Relaxed surfaces of Y2IrGaW2O12 (P21)

Miller indices refer to the conventional cell with roughly a = 5.2 Å, b = 7.3 Å, c = 11.0 Å, beta = 90.9°. A slab's termination, or an adsorbate's site, needn't be the most stable one. Unless it was free, the lattice is the bulk crystal's, which may come from another functional.

A (103) slab (6 Ga, 6 Ir, 72 O, 12 W and 12 Y atoms), relaxed in r2SCAN:
108
Lattice="7.3487 0 0 0 19.1433 0 0 0 24.1727" pbc="T T F"
O 0.769 2.576 7.663
O 6.551 10.723 7.675
O 3.82 5.395 8.222
O 7.045 5.46 8.21
O 1.959 17.338 8.224
O 4.162 18.845 8.407
Y 1.652 4.492 8.536
O 5.318 7.641 8.471
O 7.175 19.05 8.515
O 0.217 15.069 8.619
O 3.492 15.234 8.621
O 1.817 6.819 8.686
Ir 0.059 17.055 8.741
O 5.581 2.177 8.838
Ga 7.221 7.177 8.902
O 1.677 11.27 8.938
W 3.602 17.168 8.92
W 0.142 1.567 9.024
Y 1.822 13.632 8.962
O 5.475 16.66 9.032
W 3.69 7.097 9.082
Ga 3.933 1.338 9.32
W 7.128 10.668 9.282
O 2.001 1.113 9.489
Y 5.536 4.375 9.452
Y 5.554 14.492 9.501
O 0.336 8.902 9.609
Ir 3.534 10.785 9.634
O 6.96 12.645 9.606
O 3.185 8.803 9.699
O 3.928 12.801 9.749
O 0.344 3.498 10.017
O 3.415 3.379 10.053
O 5.455 10.374 10.154
O 4.072 6.3 10.643
O 0.537 17.466 10.625
O 6.782 6.418 10.664
O 3.239 17.433 10.656
O 7.145 1.178 10.987
O 1.853 13.396 11.135
O 4.075 1.094 11.176
O 4.169 14.837 11.446
O 0.278 10.917 11.493
O 6.895 14.907 11.523
Y 1.913 0.128 11.552
O 5.512 3.489 11.602
O 3.355 11.09 11.57
Ir 7.315 12.926 11.59
Y 1.843 9.289 11.711
Ga 0.091 2.962 11.81
W 3.63 13.119 11.788
W 3.68 3.025 11.938
O 1.727 6.995 12.04
O 5.592 17.184 12.025
O 1.918 2.354 12.147
O 5.401 12.543 12.132
W 0.005 16.513 12.235
W 7.304 6.419 12.385
Ga 3.765 16.577 12.363
Y 5.517 10.249 12.462
Y 5.588 0.267 12.62
O 3.22 4.631 12.65
Ir 3.641 6.612 12.583
O 7.029 8.448 12.602
O 1.838 16.049 12.571
O 0.495 4.701 12.727
O 3.952 8.621 12.679
O 5.528 6.142 13.037
O 0.4 18.444 12.997
O 3.471 18.361 13.186
O 4.211 2.072 13.548
O 6.913 2.105 13.517
O 3.108 13.12 13.509
O 0.398 13.238 13.53
O 1.78 9.164 14.019
O 7.089 16.16 14.12
O 4.019 16.041 14.156
O 0.254 6.737 14.424
Ir 7.208 8.753 14.539
O 6.859 10.735 14.474
O 3.285 6.894 14.567
O 4.01 10.636 14.564
Y 1.88 5.047 14.671
Y 1.862 15.163 14.721
O 5.675 18.425 14.684
W 3.453 8.87 14.891
Ga 0.258 18.2 14.853
O 1.8 2.878 15.141
W 0.015 12.442 15.091
W 3.817 17.971 15.149
Y 5.497 5.906 15.21
O 5.351 8.268 15.235
W 7.276 2.37 15.253
Ga 3.547 12.361 15.271
O 1.906 17.361 15.334
Ir 3.734 2.483 15.432
O 5.491 12.72 15.487
O 7.166 4.304 15.551
O 3.892 4.469 15.553
Y 5.326 15.046 15.636
O 3.5 0.488 15.658
O 1.644 11.898 15.701
O 0.487 0.693 15.766
O 5.633 2.2 15.948
O 0.146 14.144 15.95
O 3.37 14.078 15.963
O 2.876 8.815 16.497
O 4.443 16.962 16.51

A (103) slab with H2O added as an adsorbate (6 Ga, 2 H, 6 Ir, 73 O, 12 W and 12 Y atoms), relaxed in r2SCAN with the first 70 atoms held:
111
Lattice="7.3487 0 0 0 19.1433 0 0 0 24.1727" pbc="T T F"
O 0.769 2.576 6.413
O 6.551 10.723 6.425
O 3.82 5.395 6.972
O 7.045 5.46 6.96
O 1.959 17.338 6.974
O 5.318 7.641 7.221
O 4.162 18.845 7.157
Y 1.652 4.492 7.286
O 7.175 19.05 7.265
O 1.817 6.819 7.436
O 0.217 15.069 7.369
O 3.492 15.234 7.371
Ir 0.059 17.055 7.491
O 5.581 2.177 7.588
Ga 7.221 7.177 7.652
O 1.677 11.27 7.688
Y 1.822 13.632 7.712
W 3.602 17.168 7.67
W 0.142 1.567 7.774
W 3.69 7.097 7.832
O 5.475 16.66 7.782
W 7.128 10.668 8.032
Ga 3.933 1.338 8.07
O 2.001 1.113 8.239
Y 5.536 4.375 8.202
Y 5.554 14.492 8.251
O 3.185 8.803 8.449
O 0.336 8.902 8.359
Ir 3.534 10.785 8.384
O 6.96 12.645 8.356
O 3.928 12.801 8.499
O 3.415 3.379 8.803
O 0.344 3.498 8.767
O 5.455 10.374 8.904
O 4.072 6.3 9.393
O 6.782 6.418 9.414
O 3.239 17.433 9.406
O 0.537 17.466 9.375
O 7.145 1.178 9.737
O 4.075 1.094 9.926
O 1.853 13.396 9.885
O 0.278 10.917 10.243
O 4.169 14.837 10.196
Y 1.913 0.128 10.302
O 3.355 11.09 10.32
Ir 7.315 12.926 10.34
O 6.895 14.907 10.273
O 5.512 3.489 10.352
Y 1.843 9.289 10.461
W 3.63 13.119 10.538
Ga 0.091 2.962 10.56
W 3.68 3.025 10.688
O 1.727 6.995 10.79
O 5.592 17.184 10.775
O 1.918 2.354 10.897
O 5.401 12.543 10.882
W 0.005 16.513 10.985
W 7.304 6.419 11.135
Ga 3.765 16.577 11.113
Y 5.517 10.249 11.212
Ir 3.641 6.612 11.333
O 1.838 16.049 11.321
Y 5.588 0.267 11.37
O 3.22 4.631 11.4
O 7.029 8.448 11.352
O 3.952 8.621 11.429
O 0.495 4.701 11.477
O 0.4 18.444 11.747
O 5.528 6.142 11.787
O 3.471 18.361 11.936
O 4.213 2.07 12.297
O 6.915 2.1 12.268
O 3.108 13.12 12.26
O 0.403 13.24 12.277
O 1.824 9.158 12.773
O 4.022 16.038 12.903
O 7.091 16.162 12.874
O 0.28 6.716 13.188
O 3.286 6.886 13.321
Ir 7.282 8.737 13.337
O 4.033 10.638 13.3
O 6.898 10.725 13.256
Y 1.885 5.036 13.412
O 5.676 18.423 13.433
Y 1.867 15.165 13.471
W 3.515 8.857 13.618
Ga 0.261 18.195 13.602
W 0.025 12.442 13.838
O 1.805 2.867 13.894
O 5.345 8.272 13.915
W 3.82 17.97 13.898
W 7.281 2.361 14.004
Y 5.518 5.898 13.954
Ga 3.551 12.362 14.013
O 1.911 17.358 14.085
Ir 3.741 2.479 14.183
O 5.504 12.713 14.242
O 7.17 4.29 14.305
O 3.907 4.464 14.299
O 3.502 0.484 14.412
Y 5.336 15.049 14.379
O 0.49 0.683 14.519
O 1.652 11.892 14.476
O 5.639 2.189 14.704
O 0.156 14.146 14.704
O 3.383 14.075 14.712
O 2.899 8.83 15.247
O 4.449 16.957 15.258
O 0.341 8.895 15.398
H 1.347 8.936 15.474
H 0.01 9.735 15.739

A (103) slab with H2O added as an adsorbate (6 Ga, 2 H, 6 Ir, 73 O, 12 W and 12 Y atoms), relaxed in r2SCAN with the first 70 atoms held:
111
Lattice="7.3487 0 0 0 19.1433 0 0 0 24.1727" pbc="T T F"
O 0.769 2.576 6.413
O 6.551 10.723 6.425
O 3.82 5.395 6.972
O 7.045 5.46 6.96
O 1.959 17.338 6.974
O 5.318 7.641 7.221
O 4.162 18.845 7.157
Y 1.652 4.492 7.286
O 7.175 19.05 7.265
O 1.817 6.819 7.436
O 0.217 15.069 7.369
O 3.492 15.234 7.371
Ir 0.059 17.055 7.491
O 5.581 2.177 7.588
Ga 7.221 7.177 7.652
O 1.677 11.27 7.688
Y 1.822 13.632 7.712
W 3.602 17.168 7.67
W 0.142 1.567 7.774
W 3.69 7.097 7.832
O 5.475 16.66 7.782
W 7.128 10.668 8.032
Ga 3.933 1.338 8.07
O 2.001 1.113 8.239
Y 5.536 4.375 8.202
Y 5.554 14.492 8.251
O 3.185 8.803 8.449
O 0.336 8.902 8.359
Ir 3.534 10.785 8.384
O 6.96 12.645 8.356
O 3.928 12.801 8.499
O 3.415 3.379 8.803
O 0.344 3.498 8.767
O 5.455 10.374 8.904
O 4.072 6.3 9.393
O 6.782 6.418 9.414
O 3.239 17.433 9.406
O 0.537 17.466 9.375
O 7.145 1.178 9.737
O 4.075 1.094 9.926
O 1.853 13.396 9.885
O 0.278 10.917 10.243
O 4.169 14.837 10.196
Y 1.913 0.128 10.302
O 3.355 11.09 10.32
Ir 7.315 12.926 10.34
O 6.895 14.907 10.273
O 5.512 3.489 10.352
Y 1.843 9.289 10.461
W 3.63 13.119 10.538
Ga 0.091 2.962 10.56
W 3.68 3.025 10.688
O 1.727 6.995 10.79
O 5.592 17.184 10.775
O 1.918 2.354 10.897
O 5.401 12.543 10.882
W 0.005 16.513 10.985
W 7.304 6.419 11.135
Ga 3.765 16.577 11.113
Y 5.517 10.249 11.212
Ir 3.641 6.612 11.333
O 1.838 16.049 11.321
Y 5.588 0.267 11.37
O 3.22 4.631 11.4
O 7.029 8.448 11.352
O 3.952 8.621 11.429
O 0.495 4.701 11.477
O 0.4 18.444 11.747
O 5.528 6.142 11.787
O 3.471 18.361 11.936
O 4.21 2.053 12.288
O 6.91 2.105 12.266
O 3.106 13.128 12.259
O 0.399 13.246 12.28
O 1.809 9.182 12.788
O 4.019 16.041 12.905
O 7.089 16.158 12.869
O 0.263 6.746 13.178
O 6.873 10.744 13.213
O 3.295 6.893 13.31
Ir 7.24 8.767 13.277
O 4.01 10.652 13.305
Y 1.879 5.048 13.411
O 5.678 18.424 13.435
Y 1.863 15.169 13.47
W 3.494 8.87 13.615
Ga 0.261 18.207 13.604
W 0.019 12.45 13.842
O 1.798 2.871 13.865
O 5.364 8.322 13.876
W 3.819 17.973 13.897
W 7.277 2.372 14.001
Y 5.503 5.906 14.03
Ga 3.546 12.37 14.017
O 1.906 17.364 14.085
Ir 3.731 2.487 14.167
O 5.497 12.721 14.241
O 7.178 4.301 14.318
O 3.871 4.455 14.331
O 3.502 0.489 14.4
Y 5.33 15.052 14.383
O 0.483 0.696 14.525
O 1.645 11.9 14.458
O 5.63 2.21 14.693
O 3.374 14.082 14.715
O 0.151 14.151 14.702
O 3.026 8.729 15.279
O 4.444 16.963 15.26
H 4.203 7.539 16.038
O 4.787 6.758 16.167
H 4.314 6.164 16.757

A (103) slab with NH3 added as an adsorbate (6 Ga, 3 H, 6 Ir, 1 N, 72 O, 12 W and 12 Y atoms), relaxed in r2SCAN with the first 70 atoms held:
112
Lattice="7.3487 0 0 0 19.1433 0 0 0 24.1727" pbc="T T F"
O 0.769 2.576 6.413
O 6.551 10.723 6.425
O 3.82 5.395 6.972
O 7.045 5.46 6.96
O 1.959 17.338 6.974
O 5.318 7.641 7.221
O 4.162 18.845 7.157
Y 1.652 4.492 7.286
O 7.175 19.05 7.265
O 1.817 6.819 7.436
O 0.217 15.069 7.369
O 3.492 15.234 7.371
Ir 0.059 17.055 7.491
O 5.581 2.177 7.588
Ga 7.221 7.177 7.652
O 1.677 11.27 7.688
Y 1.822 13.632 7.712
W 3.602 17.168 7.67
W 0.142 1.567 7.774
W 3.69 7.097 7.832
O 5.475 16.66 7.782
W 7.128 10.668 8.032
Ga 3.933 1.338 8.07
O 2.001 1.113 8.239
Y 5.536 4.375 8.202
Y 5.554 14.492 8.251
O 3.185 8.803 8.449
O 0.336 8.902 8.359
Ir 3.534 10.785 8.384
O 6.96 12.645 8.356
O 3.928 12.801 8.499
O 3.415 3.379 8.803
O 0.344 3.498 8.767
O 5.455 10.374 8.904
O 4.072 6.3 9.393
O 6.782 6.418 9.414
O 3.239 17.433 9.406
O 0.537 17.466 9.375
O 7.145 1.178 9.737
O 4.075 1.094 9.926
O 1.853 13.396 9.885
O 0.278 10.917 10.243
O 4.169 14.837 10.196
Y 1.913 0.128 10.302
O 3.355 11.09 10.32
Ir 7.315 12.926 10.34
O 6.895 14.907 10.273
O 5.512 3.489 10.352
Y 1.843 9.289 10.461
W 3.63 13.119 10.538
Ga 0.091 2.962 10.56
W 3.68 3.025 10.688
O 1.727 6.995 10.79
O 5.592 17.184 10.775
O 1.918 2.354 10.897
O 5.401 12.543 10.882
W 0.005 16.513 10.985
W 7.304 6.419 11.135
Ga 3.765 16.577 11.113
Y 5.517 10.249 11.212
Ir 3.641 6.612 11.333
O 1.838 16.049 11.321
Y 5.588 0.267 11.37
O 3.22 4.631 11.4
O 7.029 8.448 11.352
O 3.952 8.621 11.429
O 0.495 4.701 11.477
O 0.4 18.444 11.747
O 5.528 6.142 11.787
O 3.471 18.361 11.936
O 4.211 2.067 12.297
O 6.914 2.101 12.269
O 3.104 13.107 12.261
O 0.409 13.255 12.277
O 1.826 9.174 12.801
O 4.019 16.037 12.904
O 7.089 16.163 12.873
O 0.278 6.722 13.205
O 6.891 10.745 13.225
O 3.287 6.883 13.319
O 4.033 10.636 13.342
Y 1.879 5.038 13.409
Ir 7.278 8.759 13.358
O 5.674 18.423 13.434
Y 1.862 15.168 13.468
W 3.504 8.85 13.648
Ga 0.26 18.199 13.602
W 0.011 12.454 13.832
O 1.801 2.867 13.89
Y 5.508 5.897 13.94
O 5.356 8.253 13.944
W 3.818 17.973 13.897
W 7.278 2.364 14.005
Ga 3.537 12.354 14.016
O 1.909 17.36 14.084
Ir 3.736 2.484 14.182
O 5.502 12.723 14.241
O 7.169 4.291 14.314
O 3.892 4.464 14.317
O 3.5 0.487 14.408
Y 5.33 15.052 14.379
O 0.486 0.685 14.524
O 1.62 11.875 14.508
O 5.634 2.193 14.703
O 3.372 14.065 14.711
O 0.154 14.156 14.702
O 2.969 8.773 15.285
O 4.443 16.958 15.259
N 0.265 9.137 15.369
H 0.74 10.04 15.433
H 0.905 8.484 15.813
H 6.733 9.177 15.876

A (103) slab with NH3 added as an adsorbate (6 Ga, 3 H, 6 Ir, 1 N, 72 O, 12 W and 12 Y atoms), relaxed in r2SCAN with the first 70 atoms held:
112
Lattice="7.3487 0 0 0 19.1433 0 0 0 24.1727" pbc="T T F"
O 0.769 2.576 6.413
O 6.551 10.723 6.425
O 3.82 5.395 6.972
O 7.045 5.46 6.96
O 1.959 17.338 6.974
O 5.318 7.641 7.221
O 4.162 18.845 7.157
Y 1.652 4.492 7.286
O 7.175 19.05 7.265
O 1.817 6.819 7.436
O 0.217 15.069 7.369
O 3.492 15.234 7.371
Ir 0.059 17.055 7.491
O 5.581 2.177 7.588
Ga 7.221 7.177 7.652
O 1.677 11.27 7.688
Y 1.822 13.632 7.712
W 3.602 17.168 7.67
W 0.142 1.567 7.774
W 3.69 7.097 7.832
O 5.475 16.66 7.782
W 7.128 10.668 8.032
Ga 3.933 1.338 8.07
O 2.001 1.113 8.239
Y 5.536 4.375 8.202
Y 5.554 14.492 8.251
O 3.185 8.803 8.449
O 0.336 8.902 8.359
Ir 3.534 10.785 8.384
O 6.96 12.645 8.356
O 3.928 12.801 8.499
O 3.415 3.379 8.803
O 0.344 3.498 8.767
O 5.455 10.374 8.904
O 4.072 6.3 9.393
O 6.782 6.418 9.414
O 3.239 17.433 9.406
O 0.537 17.466 9.375
O 7.145 1.178 9.737
O 4.075 1.094 9.926
O 1.853 13.396 9.885
O 0.278 10.917 10.243
O 4.169 14.837 10.196
Y 1.913 0.128 10.302
O 3.355 11.09 10.32
Ir 7.315 12.926 10.34
O 6.895 14.907 10.273
O 5.512 3.489 10.352
Y 1.843 9.289 10.461
W 3.63 13.119 10.538
Ga 0.091 2.962 10.56
W 3.68 3.025 10.688
O 1.727 6.995 10.79
O 5.592 17.184 10.775
O 1.918 2.354 10.897
O 5.401 12.543 10.882
W 0.005 16.513 10.985
W 7.304 6.419 11.135
Ga 3.765 16.577 11.113
Y 5.517 10.249 11.212
Ir 3.641 6.612 11.333
O 1.838 16.049 11.321
Y 5.588 0.267 11.37
O 3.22 4.631 11.4
O 7.029 8.448 11.352
O 3.952 8.621 11.429
O 0.495 4.701 11.477
O 0.4 18.444 11.747
O 5.528 6.142 11.787
O 3.471 18.361 11.936
O 4.211 2.075 12.3
O 6.912 2.107 12.269
O 3.14 13.101 12.264
O 0.422 13.257 12.267
O 1.775 9.163 12.774
O 4.02 16.048 12.899
O 7.091 16.17 12.877
O 0.254 6.735 13.176
O 6.847 10.736 13.202
O 3.287 6.893 13.32
Ir 7.2 8.751 13.288
O 4.025 10.612 13.288
Y 1.878 5.04 13.418
O 5.672 18.429 13.431
Y 1.88 15.133 13.451
W 3.455 8.874 13.61
Ga 0.254 18.179 13.599
W 0.003 12.451 13.816
O 1.798 2.873 13.897
W 3.811 17.969 13.898
W 7.275 2.361 14.006
Y 5.499 5.894 13.954
O 5.357 8.254 13.991
O 1.913 17.353 14.084
Ir 3.733 2.481 14.185
Ga 3.565 12.303 14.233
O 5.511 12.731 14.242
O 7.168 4.3 14.307
O 3.888 4.467 14.312
Y 5.331 15.055 14.348
O 3.497 0.487 14.411
O 0.482 0.683 14.511
O 1.58 11.875 14.485
O 5.634 2.199 14.71
O 0.158 14.15 14.69
O 3.374 14.105 14.724
O 2.909 8.864 15.249
O 4.457 16.962 15.254
H 3.297 10.559 16.14
N 3.711 11.493 16.123
H 4.666 11.444 16.456
H 3.18 12.11 16.727

A (103) slab (6 Ga, 6 Ir, 72 O, 12 W and 12 Y atoms), relaxed in HSE06+D4 with the first 70 atoms held:
108
Lattice="7.3487 0 0 0 19.1433 0 0 0 24.1727" pbc="T T F"
O 0.769 2.576 6.413
O 6.551 10.723 6.425
O 3.82 5.395 6.972
O 7.045 5.46 6.96
O 1.959 17.338 6.974
O 5.318 7.641 7.221
O 4.162 18.845 7.157
Y 1.652 4.492 7.286
O 7.175 19.05 7.265
O 1.817 6.819 7.436
O 0.217 15.069 7.369
O 3.492 15.234 7.371
Ir 0.059 17.055 7.491
O 5.581 2.177 7.588
Ga 7.221 7.177 7.652
O 1.677 11.27 7.688
Y 1.822 13.632 7.712
W 3.602 17.168 7.67
W 0.142 1.567 7.774
W 3.69 7.097 7.832
O 5.475 16.66 7.782
W 7.128 10.668 8.032
Ga 3.933 1.338 8.07
O 2.001 1.113 8.239
Y 5.536 4.375 8.202
Y 5.554 14.492 8.251
O 3.185 8.803 8.449
O 0.336 8.902 8.359
Ir 3.534 10.785 8.384
O 6.96 12.645 8.356
O 3.928 12.801 8.499
O 3.415 3.379 8.803
O 0.344 3.498 8.767
O 5.455 10.374 8.904
O 4.072 6.3 9.393
O 6.782 6.418 9.414
O 3.239 17.433 9.406
O 0.537 17.466 9.375
O 7.145 1.178 9.737
O 4.075 1.094 9.926
O 1.853 13.396 9.885
O 0.278 10.917 10.243
O 4.169 14.837 10.196
Y 1.913 0.128 10.302
O 3.355 11.09 10.32
Ir 7.315 12.926 10.34
O 6.895 14.907 10.273
O 5.512 3.489 10.352
Y 1.843 9.289 10.461
W 3.63 13.119 10.538
Ga 0.091 2.962 10.56
W 3.68 3.025 10.688
O 1.727 6.995 10.79
O 5.592 17.184 10.775
O 1.918 2.354 10.897
O 5.401 12.543 10.882
W 0.005 16.513 10.985
W 7.304 6.419 11.135
Ga 3.765 16.577 11.113
Y 5.517 10.249 11.212
Ir 3.641 6.612 11.333
O 1.838 16.049 11.321
Y 5.588 0.267 11.37
O 3.22 4.631 11.4
O 7.029 8.448 11.352
O 3.952 8.621 11.429
O 0.495 4.701 11.477
O 0.4 18.444 11.747
O 5.528 6.142 11.787
O 3.471 18.361 11.936
O 3.108 13.119 12.24
O 4.209 2.084 12.278
O 6.916 2.101 12.253
O 0.406 13.219 12.265
O 1.791 9.149 12.754
O 7.094 16.157 12.843
O 4.01 16.047 12.897
O 0.252 6.735 13.152
O 6.866 10.731 13.211
O 3.282 6.884 13.308
Ir 7.227 8.746 13.273
O 4.005 10.629 13.301
Y 1.885 5.044 13.401
O 5.675 18.418 13.415
Y 1.858 15.176 13.46
W 3.467 8.86 13.604
Ga 0.272 18.221 13.592
W 0.016 12.437 13.811
O 1.794 2.886 13.879
Y 5.481 5.903 13.928
O 5.353 8.254 13.929
W 3.825 17.973 13.879
W 7.273 2.381 13.976
Ga 3.549 12.354 13.99
O 1.911 17.366 14.065
Ir 3.73 2.482 14.156
O 5.495 12.721 14.188
O 7.164 4.296 14.264
O 3.888 4.461 14.264
Y 5.317 15.031 14.346
O 3.506 0.477 14.389
O 1.632 11.909 14.427
O 0.483 0.713 14.494
O 5.639 2.208 14.659
O 0.131 14.14 14.66
O 3.374 14.073 14.672
O 2.903 8.814 15.206
O 4.447 16.961 15.224

A (103) slab with H2O added as an adsorbate (6 Ga, 2 H, 6 Ir, 73 O, 12 W and 12 Y atoms), relaxed in HSE06+D4 with the first 70 atoms held:
111
Lattice="7.3487 0 0 0 19.1433 0 0 0 24.1727" pbc="T T F"
O 0.769 2.576 6.413
O 6.551 10.723 6.425
O 3.82 5.395 6.972
O 7.045 5.46 6.96
O 1.959 17.338 6.974
O 5.318 7.641 7.221
O 4.162 18.845 7.157
Y 1.652 4.492 7.286
O 7.175 19.05 7.265
O 1.817 6.819 7.436
O 0.217 15.069 7.369
O 3.492 15.234 7.371
Ir 0.059 17.055 7.491
O 5.581 2.177 7.588
Ga 7.221 7.177 7.652
O 1.677 11.27 7.688
Y 1.822 13.632 7.712
W 3.602 17.168 7.67
W 0.142 1.567 7.774
W 3.69 7.097 7.832
O 5.475 16.66 7.782
W 7.128 10.668 8.032
Ga 3.933 1.338 8.07
O 2.001 1.113 8.239
Y 5.536 4.375 8.202
Y 5.554 14.492 8.251
O 3.185 8.803 8.449
O 0.336 8.902 8.359
Ir 3.534 10.785 8.384
O 6.96 12.645 8.356
O 3.928 12.801 8.499
O 3.415 3.379 8.803
O 0.344 3.498 8.767
O 5.455 10.374 8.904
O 4.072 6.3 9.393
O 6.782 6.418 9.414
O 3.239 17.433 9.406
O 0.537 17.466 9.375
O 7.145 1.178 9.737
O 4.075 1.094 9.926
O 1.853 13.396 9.885
O 0.278 10.917 10.243
O 4.169 14.837 10.196
Y 1.913 0.128 10.302
O 3.355 11.09 10.32
Ir 7.315 12.926 10.34
O 6.895 14.907 10.273
O 5.512 3.489 10.352
Y 1.843 9.289 10.461
W 3.63 13.119 10.538
Ga 0.091 2.962 10.56
W 3.68 3.025 10.688
O 1.727 6.995 10.79
O 5.592 17.184 10.775
O 1.918 2.354 10.897
O 5.401 12.543 10.882
W 0.005 16.513 10.985
W 7.304 6.419 11.135
Ga 3.765 16.577 11.113
Y 5.517 10.249 11.212
Ir 3.641 6.612 11.333
O 1.838 16.049 11.321
Y 5.588 0.267 11.37
O 3.22 4.631 11.4
O 7.029 8.448 11.352
O 3.952 8.621 11.429
O 0.495 4.701 11.477
O 0.4 18.444 11.747
O 5.528 6.142 11.787
O 3.471 18.361 11.936
O 3.107 13.118 12.241
O 4.21 2.081 12.277
O 6.918 2.096 12.254
O 0.412 13.221 12.263
O 1.828 9.138 12.759
O 7.095 16.156 12.845
O 4.013 16.045 12.895
O 0.272 6.712 13.164
O 6.901 10.724 13.244
O 3.286 6.878 13.313
Ir 7.286 8.727 13.321
O 4.026 10.629 13.288
Y 1.888 5.037 13.393
O 5.675 18.416 13.415
Y 1.862 15.178 13.461
W 3.52 8.849 13.581
Ga 0.275 18.22 13.592
W 0.025 12.436 13.808
O 1.798 2.879 13.881
Y 5.502 5.895 13.924
O 5.343 8.263 13.878
W 3.828 17.973 13.878
W 7.277 2.374 13.977
Ga 3.552 12.356 13.983
O 1.913 17.364 14.065
Ir 3.735 2.479 14.156
O 5.507 12.715 14.192
O 7.167 4.284 14.269
O 3.901 4.457 14.26
Y 5.327 15.034 14.339
O 3.507 0.475 14.391
O 0.486 0.706 14.499
O 1.641 11.907 14.451
O 5.643 2.198 14.661
O 0.14 14.142 14.663
O 3.385 14.071 14.671
O 2.915 8.833 15.204
O 4.45 16.958 15.223
O 0.358 8.865 15.367
H 1.357 8.918 15.444
H 0.002 9.677 15.738

A (103) slab with NH3 added as an adsorbate (6 Ga, 3 H, 6 Ir, 1 N, 72 O, 12 W and 12 Y atoms), relaxed in HSE06+D4 with the first 70 atoms held:
112
Lattice="7.3487 0 0 0 19.1433 0 0 0 24.1727" pbc="T T F"
O 0.769 2.576 6.413
O 6.551 10.723 6.425
O 3.82 5.395 6.972
O 7.045 5.46 6.96
O 1.959 17.338 6.974
O 5.318 7.641 7.221
O 4.162 18.845 7.157
Y 1.652 4.492 7.286
O 7.175 19.05 7.265
O 1.817 6.819 7.436
O 0.217 15.069 7.369
O 3.492 15.234 7.371
Ir 0.059 17.055 7.491
O 5.581 2.177 7.588
Ga 7.221 7.177 7.652
O 1.677 11.27 7.688
Y 1.822 13.632 7.712
W 3.602 17.168 7.67
W 0.142 1.567 7.774
W 3.69 7.097 7.832
O 5.475 16.66 7.782
W 7.128 10.668 8.032
Ga 3.933 1.338 8.07
O 2.001 1.113 8.239
Y 5.536 4.375 8.202
Y 5.554 14.492 8.251
O 3.185 8.803 8.449
O 0.336 8.902 8.359
Ir 3.534 10.785 8.384
O 6.96 12.645 8.356
O 3.928 12.801 8.499
O 3.415 3.379 8.803
O 0.344 3.498 8.767
O 5.455 10.374 8.904
O 4.072 6.3 9.393
O 6.782 6.418 9.414
O 3.239 17.433 9.406
O 0.537 17.466 9.375
O 7.145 1.178 9.737
O 4.075 1.094 9.926
O 1.853 13.396 9.885
O 0.278 10.917 10.243
O 4.169 14.837 10.196
Y 1.913 0.128 10.302
O 3.355 11.09 10.32
Ir 7.315 12.926 10.34
O 6.895 14.907 10.273
O 5.512 3.489 10.352
Y 1.843 9.289 10.461
W 3.63 13.119 10.538
Ga 0.091 2.962 10.56
W 3.68 3.025 10.688
O 1.727 6.995 10.79
O 5.592 17.184 10.775
O 1.918 2.354 10.897
O 5.401 12.543 10.882
W 0.005 16.513 10.985
W 7.304 6.419 11.135
Ga 3.765 16.577 11.113
Y 5.517 10.249 11.212
Ir 3.641 6.612 11.333
O 1.838 16.049 11.321
Y 5.588 0.267 11.37
O 3.22 4.631 11.4
O 7.029 8.448 11.352
O 3.952 8.621 11.429
O 0.495 4.701 11.477
O 0.4 18.444 11.747
O 5.528 6.142 11.787
O 3.471 18.361 11.936
O 3.104 13.105 12.242
O 4.209 2.077 12.277
O 6.915 2.097 12.255
O 0.417 13.237 12.262
O 1.83 9.155 12.788
O 7.093 16.16 12.845
O 4.008 16.043 12.896
O 0.272 6.719 13.179
O 6.889 10.744 13.21
O 3.284 6.874 13.309
Ir 7.281 8.751 13.341
O 4.021 10.628 13.333
Y 1.882 5.039 13.389
O 5.672 18.415 13.416
Y 1.855 15.181 13.457
W 3.509 8.84 13.609
Ga 0.272 18.221 13.592
W 0.006 12.45 13.801
O 1.793 2.876 13.875
Y 5.492 5.894 13.911
O 5.355 8.243 13.902
W 3.825 17.975 13.878
W 7.273 2.375 13.978
Ga 3.534 12.347 13.987
O 1.911 17.367 14.064
Ir 3.73 2.483 14.154
O 5.501 12.725 14.192
O 7.166 4.284 14.279
O 3.887 4.458 14.274
Y 5.316 15.036 14.341
O 3.505 0.476 14.389
O 0.479 0.706 14.503
O 1.6 11.889 14.485
O 5.638 2.203 14.661
O 3.37 14.06 14.672
O 0.133 14.153 14.66
O 2.99 8.765 15.243
O 4.444 16.957 15.224
N 0.28 9.105 15.341
H 0.678 10.041 15.423
H 0.99 8.501 15.745
H 6.769 9.058 15.879
